Relaxed surfaces of Nb7S12F (P31m)

Miller indices refer to the conventional cell with roughly a = 11.6 Å, c = 15.2 Å. A slab's termination, or an adsorbate's site, needn't be the most stable one. Unless it was free, the lattice is the bulk crystal's, which may come from another functional.

A (0001) slab (4 F, 28 Nb and 48 S atoms), relaxed in r2SCAN+rVV10 with the first 39 atoms held:
80
Lattice="11.6149 0 0 -5.8074 10.0588 0 0 0 27.6476" pbc="T T F"
S 1.924 0 11.222
S 7.716 0 11.193
S -0.962 1.666 11.222
S 4.825 1.672 11.219
S 7.755 3.342 11.219
S 1.949 3.376 11.193
S -0.965 5.014 11.219
S 4.843 5.045 11.219
S -3.858 6.683 11.193
S 1.947 6.716 11.219
S -0.983 8.387 11.219
S 4.846 8.393 11.222
Nb 5.807 3.353 12.728
Nb 0 6.706 12.728
Nb 0 0 12.782
Nb 5.835 0 12.755
Nb 8.673 1.617 12.757
Nb 2.871 1.74 12.757
Nb 0.071 3.356 12.757
Nb 2.89 5.006 12.755
Nb -2.917 5.053 12.755
Nb 5.878 6.703 12.757
Nb -2.936 8.319 12.757
Nb 2.865 8.442 12.757
S 1.941 0 14.315
S 7.731 0 14.329
S -0.97 1.681 14.315
S 4.838 1.691 14.309
S 7.732 3.344 14.309
S 1.942 3.363 14.329
S -0.955 5.035 14.309
S 4.853 5.024 14.309
S -3.866 6.695 14.329
S 1.924 6.714 14.309
S -0.97 8.368 14.309
S 4.837 8.378 14.315
Nb 0 0 15.97
Nb 5.807 3.353 15.976
Nb 0 6.706 15.976
F 0 0 7.337
F 9.771 0 8.988
F 0.922 1.597 8.988
F -4.885 8.462 8.988
Nb 0 0 9.184
S 3.871 0 17.126
S 9.569 0 17.149
S 1.023 1.772 17.149
S -1.936 3.353 17.126
S 3.872 6.706 17.126
S -4.784 8.287 17.149
S 6.831 1.58 17.151
S 3.76 3.353 17.151
S 1.024 4.933 17.151
S 6.832 5.126 17.151
S -2.047 6.705 17.151
S 1.023 8.479 17.151
Nb 1.947 0 18.669
Nb -0.973 1.686 18.669
Nb 4.834 1.666 18.669
Nb 7.755 3.353 18.669
Nb -0.974 5.019 18.669
Nb 4.834 5.04 18.669
Nb 1.948 6.706 18.669
Nb -0.974 8.393 18.669
Nb 4.834 8.373 18.669
Nb 7.744 0 18.763
Nb 1.935 3.352 18.763
Nb -3.872 6.707 18.763
S 3.871 0 20.216
S -1.936 3.353 20.216
S 3.872 6.706 20.216
S 9.704 0 20.255
S 0.955 1.655 20.255
S 6.763 1.698 20.254
S 3.896 3.353 20.254
S 6.763 5.008 20.254
S 0.955 5.051 20.254
S -1.911 6.706 20.254
S -4.852 8.404 20.255
S 0.956 8.361 20.254
